Relaxed structures from a DFT study of As on Ru's site at the coherent twin boundary on (10-11) in Ru (P63/mmc)

They can include metastable forms and reference structures, such as a clean host or a free molecule. Learned potentials proposed many of the starting structures, and made any amorphous part.

A guest at one site (AsRu251), relaxed in r2SCAN:
252
Lattice="0 -9.7272 0 9.465 4.8636 0 0 0 37.0777" pbc="T T T"
Ru 0 -4.648 0.805
Ru 2.704 -4.648 0.805
Ru 5.408 -4.648 0.805
Ru 8.114 -4.647 0.805
Ru 1.352 0.217 0.806
Ru 4.056 0.217 0.805
Ru 6.761 0.216 0.805
Ru 0 -7.267 1.146
Ru 2.704 -7.267 1.146
Ru 1.352 -2.403 1.147
Ru 4.056 -2.404 1.148
Ru 6.762 -2.402 1.146
Ru 5.407 2.461 1.146
Ru 8.113 2.46 1.148
Ru 1.352 -5.774 2.854
Ru 4.055 -5.773 2.856
Ru 6.76 -5.772 2.854
Ru 0 -0.91 2.852
Ru 2.704 -0.91 2.852
Ru 5.409 -0.909 2.854
Ru 8.114 -0.909 2.856
Ru 1.352 -8.393 3.204
Ru 0 -3.531 3.198
Ru 2.705 -3.531 3.198
Ru 5.408 -3.529 3.198
Ru 8.113 -3.533 3.2
Ru 4.056 1.331 3.2
Ru 6.761 1.335 3.198
Ru 0.001 -6.912 4.924
Ru 2.703 -6.912 4.924
Ru 5.409 -6.91 4.919
Ru 1.352 -2.043 4.921
Ru 4.056 -2.041 4.918
Ru 6.76 -2.047 4.919
Ru 8.114 2.823 4.918
Ru 1.352 -4.656 5.249
Ru 6.761 -4.662 5.238
Ru 9.463 -4.662 5.242
Ru 2.706 0.201 5.242
Ru 5.408 0.202 5.238
Ru 4.043 -4.667 5.254
Ru 8.126 0.196 5.254
Ru 0.002 -3.167 6.946
Ru 2.703 -3.167 6.946
Ru 5.41 -3.174 6.941
Ru 8.108 -3.173 6.933
Ru 4.061 1.691 6.933
Ru 6.759 1.689 6.941
Ru 1.352 -8.041 6.972
Ru 5.413 -5.752 7.329
Ru 2.745 -5.735 7.301
Ru 1.352 -0.876 7.345
Ru 4.06 -0.895 7.318
Ru 6.756 -0.888 7.329
Ru 9.424 -0.871 7.301
Ru 8.11 3.969 7.318
Ru 0.015 -9.208 9.217
As 1.352 -6.89 9.217
Ru 4.065 -6.942 9.217
Ru 1.352 -4.275 9.217
Ru 4.065 -4.318 9.217
Ru 6.759 -4.322 9.217
Ru 2.716 -2.072 9.217
Ru 5.416 -2.071 9.217
Ru 8.105 -2.079 9.217
Ru 2.69 0.519 9.217
Ru 5.41 0.542 9.217
Ru 8.104 0.545 9.217
Ru 6.753 2.793 9.217
Ru 9.454 2.792 9.217
Ru 5.413 -5.752 11.105
Ru 2.745 -5.735 11.133
Ru 1.352 -0.876 11.088
Ru 4.06 -0.895 11.115
Ru 6.756 -0.888 11.105
Ru 9.424 -0.871 11.133
Ru 8.11 3.969 11.115
Ru 1.352 -8.041 11.461
Ru 0.002 -3.167 11.488
Ru 2.703 -3.167 11.488
Ru 5.41 -3.174 11.492
Ru 8.108 -3.173 11.501
Ru 4.061 1.691 11.501
Ru 6.759 1.689 11.492
Ru 1.352 -4.656 13.184
Ru 4.043 -4.667 13.18
Ru 6.761 -4.662 13.195
Ru 9.463 -4.662 13.192
Ru 2.706 0.201 13.192
Ru 5.408 0.202 13.195
Ru 8.126 0.196 13.18
Ru 0.001 -6.912 13.51
Ru 2.703 -6.912 13.51
Ru 5.409 -6.91 13.515
Ru 1.352 -2.043 13.512
Ru 4.056 -2.041 13.516
Ru 6.76 -2.047 13.515
Ru 8.114 2.823 13.516
Ru 1.352 -8.393 15.229
Ru 0 -3.531 15.235
Ru 2.705 -3.531 15.235
Ru 5.408 -3.529 15.235
Ru 8.113 -3.533 15.233
Ru 4.056 1.331 15.233
Ru 6.761 1.335 15.235
Ru 1.352 -5.774 15.579
Ru 4.055 -5.773 15.577
Ru 6.76 -5.772 15.579
Ru 0 -0.91 15.581
Ru 2.704 -0.91 15.581
Ru 5.409 -0.909 15.579
Ru 8.114 -0.909 15.577
Ru 0 -7.267 17.288
Ru 2.704 -7.267 17.288
Ru 1.352 -2.403 17.287
Ru 4.056 -2.404 17.285
Ru 6.762 -2.402 17.288
Ru 5.407 2.461 17.288
Ru 8.113 2.46 17.285
Ru 0 -4.648 17.628
Ru 2.704 -4.648 17.628
Ru 5.408 -4.648 17.628
Ru 8.114 -4.647 17.628
Ru 1.352 0.217 17.627
Ru 4.056 0.217 17.628
Ru 6.761 0.216 17.628
Ru 1.352 -6.138 19.342
Ru 4.057 -6.138 19.34
Ru 6.761 -6.138 19.343
Ru 0.001 -1.274 19.343
Ru 2.704 -1.274 19.343
Ru 5.408 -1.274 19.343
Ru 8.112 -1.274 19.34
Ru -0.001 -8.383 19.683
Ru 1.352 -3.52 19.682
Ru 4.056 -3.519 19.682
Ru 6.76 -3.518 19.683
Ru 2.705 1.344 19.683
Ru 5.409 1.345 19.683
Ru 8.113 1.345 19.682
Ru 0 -5.013 21.391
Ru 2.704 -5.013 21.391
Ru 5.408 -5.013 21.391
Ru 8.113 -5.014 21.39
Ru 4.057 -0.15 21.39
Ru 1.352 -0.15 21.39
Ru 6.761 -0.15 21.391
Ru 1.352 -7.255 21.737
Ru 4.056 -7.256 21.736
Ru 0 -2.392 21.737
Ru 2.704 -2.392 21.737
Ru 5.409 -2.392 21.737
Ru 8.113 -2.392 21.736
Ru 6.761 2.471 21.737
Ru 0 -8.741 23.459
Ru 1.352 -3.878 23.458
Ru 4.056 -3.878 23.458
Ru 6.761 -3.878 23.458
Ru 2.704 0.986 23.459
Ru 5.408 0.986 23.458
Ru 8.113 0.986 23.458
Ru 0 -6.124 23.779
Ru 2.704 -6.124 23.779
Ru 5.409 -6.124 23.779
Ru 1.352 -1.261 23.779
Ru 4.056 -1.26 23.778
Ru 6.761 -1.261 23.779
Ru 8.113 3.603 23.778
Ru 1.352 -7.614 25.478
Ru 4.056 -7.614 25.478
Ru 0 -2.75 25.479
Ru 2.704 -2.75 25.479
Ru 5.409 -2.751 25.478
Ru 8.113 -2.751 25.478
Ru 6.761 2.113 25.478
Ru 1.352 -5.036 25.868
Ru 4.056 -5.036 25.869
Ru 6.761 -5.036 25.869
Ru 0 -0.173 25.869
Ru 2.704 -0.173 25.869
Ru 5.409 -0.173 25.869
Ru 8.113 -0.172 25.869
Ru 1.352 -8.706 27.756
Ru 0 -6.465 27.756
Ru 2.704 -6.465 27.756
Ru 5.409 -6.465 27.756
Ru 0 -3.842 27.756
Ru 2.704 -3.842 27.756
Ru 5.409 -3.841 27.756
Ru 8.113 -3.841 27.756
Ru 1.352 -1.602 27.756
Ru 4.056 -1.601 27.756
Ru 6.761 -1.602 27.756
Ru 4.057 1.022 27.756
Ru 6.761 1.022 27.756
Ru 8.113 3.262 27.756
Ru 1.352 -5.036 29.643
Ru 4.056 -5.036 29.642
Ru 6.761 -5.036 29.643
Ru 0 -0.173 29.642
Ru 2.704 -0.173 29.642
Ru 5.409 -0.173 29.643
Ru 8.113 -0.172 29.642
Ru 1.352 -7.614 30.033
Ru 4.056 -7.614 30.033
Ru 0 -2.75 30.033
Ru 2.704 -2.75 30.033
Ru 5.409 -2.751 30.033
Ru 8.113 -2.751 30.033
Ru 6.761 2.113 30.033
Ru 0 -6.124 31.732
Ru 2.704 -6.124 31.732
Ru 5.409 -6.124 31.732
Ru 1.352 -1.261 31.732
Ru 4.056 -1.26 31.733
Ru 6.761 -1.261 31.732
Ru 8.113 3.603 31.733
Ru 0 -8.741 32.053
Ru 1.352 -3.878 32.054
Ru 4.056 -3.878 32.053
Ru 6.761 -3.878 32.053
Ru 2.704 0.986 32.053
Ru 5.408 0.986 32.053
Ru 8.113 0.986 32.053
Ru 1.352 -7.255 33.774
Ru 4.056 -7.256 33.775
Ru 0 -2.392 33.774
Ru 2.704 -2.392 33.774
Ru 5.409 -2.392 33.774
Ru 8.113 -2.392 33.775
Ru 6.761 2.471 33.774
Ru 0 -5.013 34.12
Ru 2.704 -5.013 34.12
Ru 5.408 -5.013 34.121
Ru 8.113 -5.014 34.122
Ru 4.057 -0.15 34.122
Ru 1.352 -0.15 34.121
Ru 6.761 -0.15 34.121
Ru -0.001 -8.383 35.828
Ru 1.352 -3.52 35.829
Ru 4.056 -3.519 35.829
Ru 6.76 -3.518 35.828
Ru 2.705 1.344 35.828
Ru 5.409 1.345 35.828
Ru 8.113 1.345 35.829
Ru 1.352 -6.138 36.169
Ru 4.057 -6.138 36.171
Ru 6.761 -6.138 36.168
Ru 0.001 -1.274 36.168
Ru 2.704 -1.274 36.168
Ru 5.408 -1.274 36.168
Ru 8.112 -1.274 36.171

A guest at one site (AsRu251), relaxed in r2SCAN:
252
Lattice="0 -9.7272 0 9.465 4.8636 0 0 0 37.0777" pbc="T T T"
Ru 0 -4.647 0.798
Ru 2.704 -4.647 0.8
Ru 5.409 -4.647 0.798
Ru 8.113 -4.647 0.796
Ru 1.352 0.217 0.796
Ru 4.057 0.217 0.796
Ru 6.761 0.217 0.796
Ru -0.001 -7.265 1.138
Ru 2.704 -7.263 1.14
Ru 1.353 -2.403 1.138
Ru 4.056 -2.403 1.138
Ru 6.761 -2.403 1.138
Ru 5.409 2.462 1.138
Ru 8.112 2.46 1.138
Ru 1.348 -5.773 2.841
Ru 4.06 -5.773 2.841
Ru 6.761 -5.772 2.846
Ru 2.704 -0.903 2.846
Ru 5.41 -0.911 2.843
Ru 8.113 -0.909 2.846
Ru 9.463 3.953 2.843
Ru 1.35 -8.396 3.186
Ru 0 -3.532 3.189
Ru 2.704 -3.523 3.199
Ru 5.408 -3.532 3.189
Ru 8.112 -3.528 3.192
Ru 4.059 1.331 3.186
Ru 6.761 1.335 3.192
Ru 0.003 -6.912 4.924
Ru 2.704 -6.897 4.905
Ru 5.406 -6.912 4.924
Ru 1.345 -2.044 4.91
Ru 4.063 -2.044 4.91
Ru 6.759 -2.047 4.911
Ru 8.115 2.817 4.911
Ru 1.353 -4.657 5.232
Ru 4.056 -4.657 5.232
Ru 6.761 -4.663 5.236
Ru 9.457 -4.664 5.222
Ru 2.704 0.2 5.222
Ru 5.416 0.2 5.222
Ru 8.112 0.2 5.236
Ru 1.34 -8.015 6.884
Ru 0 -3.181 6.937
Ru 2.704 -3.161 6.932
Ru 5.408 -3.181 6.937
Ru 8.117 -3.171 6.94
Ru 4.068 1.712 6.884
Ru 6.757 1.692 6.94
Ru 0.002 -5.746 7.338
Ru 2.704 -5.748 7.323
Ru 5.406 -5.746 7.338
Ru 1.346 -0.902 7.289
Ru 4.062 -0.902 7.289
Ru 6.76 -0.887 7.327
Ru 8.114 3.977 7.327
Ru 1.373 -6.964 9.217
Ru 4.036 -6.964 9.217
Ru 1.346 -4.321 9.217
Ru 4.062 -4.321 9.217
Ru 6.771 -4.315 9.217
Ru 9.429 -4.328 9.217
Ru 0.008 -2.076 9.217
Ru 2.704 -2.089 9.217
Ru 5.401 -2.076 9.217
Ru 8.112 -2.073 9.217
As 2.704 0.526 9.217
Ru 5.445 0.535 9.217
Ru 8.102 0.549 9.217
Ru 6.761 2.791 9.217
Ru 0.002 -5.746 11.096
Ru 2.704 -5.748 11.111
Ru 5.406 -5.746 11.096
Ru 1.346 -0.902 11.144
Ru 4.062 -0.902 11.144
Ru 6.76 -0.887 11.107
Ru 8.114 3.977 11.107
Ru 1.34 -8.015 11.549
Ru 0 -3.181 11.496
Ru 2.704 -3.161 11.502
Ru 5.408 -3.181 11.496
Ru 8.117 -3.171 11.494
Ru 4.068 1.712 11.549
Ru 6.757 1.692 11.494
Ru 1.353 -4.657 13.202
Ru 4.056 -4.657 13.202
Ru 6.761 -4.663 13.197
Ru 9.457 -4.664 13.212
Ru 2.704 0.2 13.211
Ru 5.416 0.2 13.212
Ru 8.112 0.2 13.197
Ru 0.003 -6.912 13.51
Ru 2.704 -6.897 13.528
Ru 5.406 -6.912 13.51
Ru 1.345 -2.044 13.524
Ru 4.063 -2.044 13.524
Ru 6.759 -2.047 13.522
Ru 8.115 2.817 13.522
Ru 1.35 -8.396 15.248
Ru 0 -3.532 15.245
Ru 2.704 -3.523 15.235
Ru 5.408 -3.532 15.245
Ru 8.112 -3.528 15.241
Ru 4.059 1.331 15.248
Ru 6.761 1.335 15.241
Ru 1.348 -5.773 15.593
Ru 4.06 -5.773 15.593
Ru 6.761 -5.772 15.588
Ru 2.704 -0.903 15.587
Ru 5.41 -0.911 15.591
Ru 8.113 -0.909 15.588
Ru 9.463 3.953 15.591
Ru -0.001 -7.265 17.296
Ru 2.704 -7.263 17.293
Ru 1.353 -2.403 17.295
Ru 4.056 -2.403 17.295
Ru 6.761 -2.403 17.295
Ru 5.409 2.462 17.296
Ru 8.112 2.46 17.295
Ru 0 -4.647 17.635
Ru 2.704 -4.647 17.633
Ru 5.409 -4.647 17.635
Ru 8.113 -4.647 17.638
Ru 1.352 0.217 17.637
Ru 4.057 0.217 17.637
Ru 6.761 0.217 17.638
Ru 1.351 -6.137 19.349
Ru 4.057 -6.137 19.349
Ru 6.761 -6.136 19.349
Ru 0.001 -1.274 19.349
Ru 2.704 -1.273 19.348
Ru 5.408 -1.274 19.349
Ru 8.113 -1.273 19.349
Ru -0.001 -8.381 19.688
Ru 1.352 -3.518 19.69
Ru 4.056 -3.518 19.69
Ru 6.761 -3.518 19.69
Ru 2.704 1.345 19.689
Ru 5.409 1.346 19.688
Ru 8.113 1.345 19.69
Ru 0 -5.013 21.396
Ru 2.704 -5.012 21.395
Ru 5.408 -5.013 21.396
Ru 8.113 -5.013 21.396
Ru 1.351 -0.149 21.395
Ru 4.057 -0.149 21.395
Ru 6.76 -0.149 21.396
Ru 1.353 -7.255 21.742
Ru 4.055 -7.255 21.742
Ru 0 -2.392 21.741
Ru 2.704 -2.391 21.741
Ru 5.409 -2.392 21.741
Ru 8.113 -2.391 21.742
Ru 6.761 2.472 21.742
Ru 0 -8.741 23.461
Ru 1.352 -3.877 23.461
Ru 4.056 -3.877 23.461
Ru 6.761 -3.877 23.462
Ru 2.704 0.987 23.462
Ru 5.408 0.986 23.461
Ru 8.113 0.987 23.462
Ru 0 -6.124 23.782
Ru 2.704 -6.124 23.782
Ru 5.409 -6.124 23.782
Ru 1.353 -1.26 23.782
Ru 4.056 -1.26 23.782
Ru 6.761 -1.26 23.782
Ru 8.113 3.604 23.782
Ru 1.352 -7.613 25.48
Ru 4.057 -7.613 25.48
Ru 0 -2.75 25.48
Ru 2.704 -2.749 25.48
Ru 5.408 -2.75 25.48
Ru 8.113 -2.75 25.48
Ru 6.761 2.114 25.48
Ru 1.352 -5.035 25.87
Ru 4.056 -5.035 25.87
Ru 6.761 -5.035 25.87
Ru 0 -0.172 25.87
Ru 2.704 -0.172 25.87
Ru 5.409 -0.172 25.87
Ru 8.113 -0.172 25.87
Ru 1.352 -8.705 27.756
Ru 0 -6.465 27.756
Ru 2.704 -6.465 27.756
Ru 5.408 -6.465 27.756
Ru 0 -3.841 27.756
Ru 2.704 -3.842 27.756
Ru 5.409 -3.841 27.756
Ru 8.113 -3.841 27.756
Ru 1.353 -1.601 27.756
Ru 4.056 -1.601 27.756
Ru 6.761 -1.601 27.756
Ru 4.056 1.023 27.756
Ru 6.76 1.022 27.756
Ru 8.112 3.262 27.756
Ru 1.352 -5.035 29.641
Ru 4.056 -5.035 29.641
Ru 6.761 -5.035 29.641
Ru 0 -0.172 29.641
Ru 2.704 -0.172 29.641
Ru 5.409 -0.172 29.641
Ru 8.113 -0.172 29.641
Ru 1.352 -7.613 30.031
Ru 4.057 -7.613 30.031
Ru 0 -2.75 30.031
Ru 2.704 -2.749 30.031
Ru 5.408 -2.75 30.031
Ru 8.113 -2.75 30.031
Ru 6.761 2.114 30.031
Ru 0 -6.124 31.729
Ru 2.704 -6.124 31.73
Ru 5.409 -6.124 31.729
Ru 1.353 -1.26 31.729
Ru 4.056 -1.26 31.729
Ru 6.761 -1.26 31.729
Ru 8.113 3.604 31.729
Ru 0 -8.741 32.05
Ru 1.352 -3.877 32.05
Ru 4.056 -3.877 32.05
Ru 6.761 -3.877 32.049
Ru 2.704 0.987 32.049
Ru 5.408 0.986 32.05
Ru 8.113 0.987 32.049
Ru 1.353 -7.255 33.769
Ru 4.055 -7.255 33.769
Ru 0 -2.392 33.77
Ru 2.704 -2.391 33.77
Ru 5.409 -2.392 33.77
Ru 8.113 -2.391 33.769
Ru 6.761 2.472 33.769
Ru 0 -5.013 34.115
Ru 2.704 -5.012 34.116
Ru 5.408 -5.013 34.115
Ru 8.113 -5.013 34.115
Ru 1.351 -0.149 34.116
Ru 4.057 -0.149 34.116
Ru 6.76 -0.149 34.115
Ru -0.001 -8.381 35.823
Ru 1.352 -3.518 35.822
Ru 4.056 -3.518 35.822
Ru 6.761 -3.518 35.821
Ru 2.704 1.345 35.822
Ru 5.409 1.346 35.823
Ru 8.113 1.345 35.821
Ru 1.351 -6.137 36.162
Ru 4.057 -6.137 36.162
Ru 6.761 -6.136 36.162
Ru 0.001 -1.274 36.162
Ru 2.704 -1.273 36.163
Ru 5.408 -1.274 36.162
Ru 8.113 -1.273 36.162

A guest at one site (AsRu251), relaxed in r2SCAN:
252
Lattice="0 -9.7272 0 9.465 4.8636 0 0 0 37.0777" pbc="T T T"
Ru 0.001 -4.653 0.805
Ru 2.704 -4.655 0.804
Ru 5.408 -4.653 0.805
Ru 8.113 -4.653 0.804
Ru 1.352 0.208 0.801
Ru 4.057 0.208 0.801
Ru 6.761 0.21 0.804
Ru 2.704 -7.271 1.147
Ru 1.352 -2.412 1.142
Ru 4.056 -2.412 1.142
Ru 6.759 -2.407 1.144
Ru 9.464 -2.409 1.144
Ru 5.41 2.454 1.144
Ru 8.115 2.456 1.144
Ru 1.351 -5.784 2.847
Ru 4.057 -5.784 2.847
Ru 6.762 -5.778 2.848
Ru 8.112 -0.914 2.848
Ru 0.002 -0.911 2.855
Ru 2.704 -0.912 2.852
Ru 5.407 -0.911 2.855
Ru 1.35 -8.403 3.198
Ru 0.011 -3.543 3.207
Ru 2.704 -3.528 3.204
Ru 5.398 -3.543 3.207
Ru 8.116 -3.534 3.195
Ru 4.058 1.325 3.198
Ru 6.757 1.329 3.195
Ru 2.704 -6.928 4.931
Ru 5.413 -6.918 4.921
Ru 9.46 -2.054 4.921
Ru 1.355 -2.048 4.922
Ru 4.054 -2.048 4.922
Ru 6.764 -2.05 4.916
Ru 8.11 2.814 4.916
Ru 1.321 -4.658 5.222
Ru 4.088 -4.658 5.222
Ru 6.761 -4.666 5.234
Ru 9.459 -4.671 5.235
Ru 2.704 0.204 5.245
Ru 5.415 0.192 5.235
Ru 8.112 0.197 5.234
Ru 1.336 -8.072 6.925
Ru 5.422 -3.161 6.937
Ru 8.107 -3.171 6.94
Ru 4.072 1.655 6.925
Ru 6.766 1.692 6.94
Ru 9.452 1.703 6.937
Ru 2.704 -3.167 6.971
As 2.704 -5.682 7.301
Ru 5.44 -5.736 7.322
Ru 1.35 -0.892 7.331
Ru 4.059 -0.892 7.331
Ru 6.779 -0.879 7.332
Ru 9.434 -0.872 7.322
Ru 8.095 3.985 7.332
Ru 0.009 -9.171 9.215
Ru 1.382 -6.921 9.196
Ru 4.027 -6.921 9.196
Ru 6.761 -4.313 9.227
Ru 2.704 -2.06 9.227
Ru 5.423 -2.056 9.215
Ru 8.117 -2.076 9.219
Ru 2.704 0.551 9.237
Ru 5.399 0.556 9.215
Ru 8.112 0.55 9.227
Ru 6.757 2.788 9.219
Ru 9.451 2.807 9.215
Ru 1.337 -4.27 9.299
Ru 4.071 -4.27 9.299
Ru 0.001 -5.759 11.105
Ru 5.407 -5.759 11.105
Ru 2.704 -5.73 11.103
Ru 1.348 -0.88 11.107
Ru 4.061 -0.88 11.107
Ru 6.758 -0.887 11.111
Ru 8.116 3.977 11.111
Ru 1.348 -8.03 11.479
Ru 0.005 -3.18 11.479
Ru 2.704 -3.159 11.499
Ru 5.404 -3.18 11.479
Ru 8.113 -3.169 11.496
Ru 4.06 1.697 11.479
Ru 6.76 1.694 11.496
Ru 1.351 -4.658 13.2
Ru 4.057 -4.658 13.2
Ru 6.757 -4.657 13.193
Ru 9.464 -4.657 13.195
Ru 2.704 0.22 13.183
Ru 5.41 0.206 13.195
Ru 8.117 0.207 13.193
Ru 0 -6.905 13.514
Ru 2.704 -6.901 13.51
Ru 5.408 -6.905 13.514
Ru 1.349 -2.036 13.519
Ru 4.06 -2.036 13.519
Ru 6.761 -2.038 13.516
Ru 8.113 2.825 13.516
Ru 1.353 -8.388 15.234
Ru 0.001 -3.526 15.235
Ru 2.704 -3.526 15.234
Ru 5.408 -3.526 15.235
Ru 8.112 -3.527 15.235
Ru 4.056 1.339 15.234
Ru 6.762 1.337 15.235
Ru 1.353 -5.769 15.583
Ru 4.056 -5.769 15.583
Ru 6.76 -5.769 15.581
Ru 0.001 -0.904 15.58
Ru 2.704 -0.905 15.576
Ru 5.408 -0.904 15.58
Ru 8.114 -0.905 15.581
Ru 0 -7.265 17.288
Ru 2.704 -7.263 17.289
Ru 1.352 -2.4 17.288
Ru 4.057 -2.4 17.288
Ru 6.761 -2.4 17.288
Ru 5.408 2.463 17.288
Ru 8.113 2.464 17.288
Ru -0.001 -4.645 17.629
Ru 2.704 -4.644 17.63
Ru 5.409 -4.645 17.629
Ru 8.112 -4.645 17.63
Ru 1.353 0.219 17.63
Ru 4.056 0.219 17.63
Ru 6.761 0.219 17.63
Ru 1.352 -6.136 19.343
Ru 4.057 -6.136 19.343
Ru 6.761 -6.136 19.343
Ru 0 -1.272 19.343
Ru 2.704 -1.271 19.343
Ru 5.408 -1.272 19.343
Ru 8.113 -1.272 19.343
Ru 0 -8.381 19.683
Ru 1.353 -3.516 19.684
Ru 4.056 -3.516 19.684
Ru 6.761 -3.517 19.684
Ru 2.704 1.347 19.683
Ru 5.409 1.347 19.683
Ru 8.113 1.347 19.684
Ru 0 -5.012 21.391
Ru 2.704 -5.012 21.391
Ru 5.408 -5.012 21.391
Ru 8.113 -5.012 21.391
Ru 1.352 -0.149 21.391
Ru 4.057 -0.149 21.391
Ru 6.761 -0.148 21.391
Ru 1.352 -7.255 21.738
Ru 4.056 -7.255 21.738
Ru -0.001 -2.391 21.737
Ru 2.704 -2.391 21.737
Ru 5.409 -2.391 21.737
Ru 8.113 -2.391 21.738
Ru 6.76 2.473 21.738
Ru 0 -8.741 23.458
Ru 1.352 -3.877 23.458
Ru 4.056 -3.877 23.458
Ru 6.761 -3.877 23.458
Ru 2.704 0.987 23.459
Ru 5.408 0.986 23.458
Ru 8.113 0.986 23.458
Ru 0 -6.124 23.779
Ru 2.704 -6.124 23.779
Ru 5.409 -6.124 23.779
Ru 1.352 -1.26 23.779
Ru 4.056 -1.26 23.779
Ru 6.76 -1.26 23.779
Ru 8.113 3.603 23.779
Ru 1.352 -7.614 25.478
Ru 4.056 -7.614 25.478
Ru 0 -2.751 25.478
Ru 2.704 -2.751 25.478
Ru 5.408 -2.751 25.478
Ru 8.113 -2.751 25.478
Ru 6.761 2.113 25.478
Ru 1.352 -5.036 25.868
Ru 4.056 -5.036 25.868
Ru 6.76 -5.037 25.869
Ru 0 -0.173 25.869
Ru 2.704 -0.173 25.869
Ru 5.409 -0.173 25.869
Ru 8.113 -0.173 25.869
Ru 1.352 -8.707 27.755
Ru 0 -6.467 27.755
Ru 2.704 -6.467 27.755
Ru 5.408 -6.467 27.755
Ru 0 -3.843 27.755
Ru 2.704 -3.843 27.755
Ru 5.408 -3.843 27.755
Ru 8.113 -3.843 27.755
Ru 1.352 -1.603 27.754
Ru 4.057 -1.603 27.754
Ru 6.761 -1.603 27.755
Ru 4.057 1.02 27.755
Ru 6.761 1.02 27.755
Ru 8.113 3.26 27.755
Ru 1.352 -5.039 29.641
Ru 4.056 -5.039 29.641
Ru 6.76 -5.039 29.641
Ru 0 -0.175 29.642
Ru 2.704 -0.175 29.641
Ru 5.409 -0.175 29.642
Ru 8.113 -0.175 29.641
Ru 1.352 -7.616 30.032
Ru 4.056 -7.616 30.032
Ru 0 -2.753 30.032
Ru 2.704 -2.754 30.033
Ru 5.408 -2.753 30.032
Ru 8.113 -2.753 30.032
Ru 6.761 2.11 30.032
Ru 0 -6.128 31.732
Ru 2.704 -6.128 31.732
Ru 5.408 -6.128 31.732
Ru 1.352 -1.264 31.731
Ru 4.057 -1.264 31.731
Ru 6.761 -1.264 31.731
Ru 8.113 3.599 31.731
Ru 0 -8.745 32.052
Ru 1.353 -3.881 32.051
Ru 4.056 -3.881 32.051
Ru 6.761 -3.881 32.052
Ru 2.704 0.982 32.051
Ru 5.409 0.982 32.052
Ru 8.113 0.982 32.052
Ru 1.352 -7.261 33.772
Ru 4.057 -7.261 33.772
Ru 0 -2.396 33.774
Ru 2.704 -2.396 33.773
Ru 5.409 -2.396 33.774
Ru 8.113 -2.396 33.772
Ru 6.761 2.468 33.772
Ru -0.001 -5.018 34.12
Ru 2.704 -5.017 34.119
Ru 5.409 -5.018 34.12
Ru 8.113 -5.018 34.119
Ru 1.352 -0.155 34.119
Ru 4.057 -0.155 34.119
Ru 6.761 -0.154 34.119
Ru 0 -8.387 35.828
Ru 1.352 -3.525 35.826
Ru 4.057 -3.525 35.826
Ru 6.761 -3.524 35.826
Ru 2.704 1.339 35.827
Ru 5.408 1.34 35.828
Ru 8.112 1.34 35.826
Ru 1.352 -6.144 36.167
Ru 4.056 -6.144 36.167
Ru 6.76 -6.142 36.167
Ru 0.001 -1.28 36.169
Ru 2.704 -1.281 36.167
Ru 5.408 -1.28 36.169
Ru 8.113 -1.279 36.167
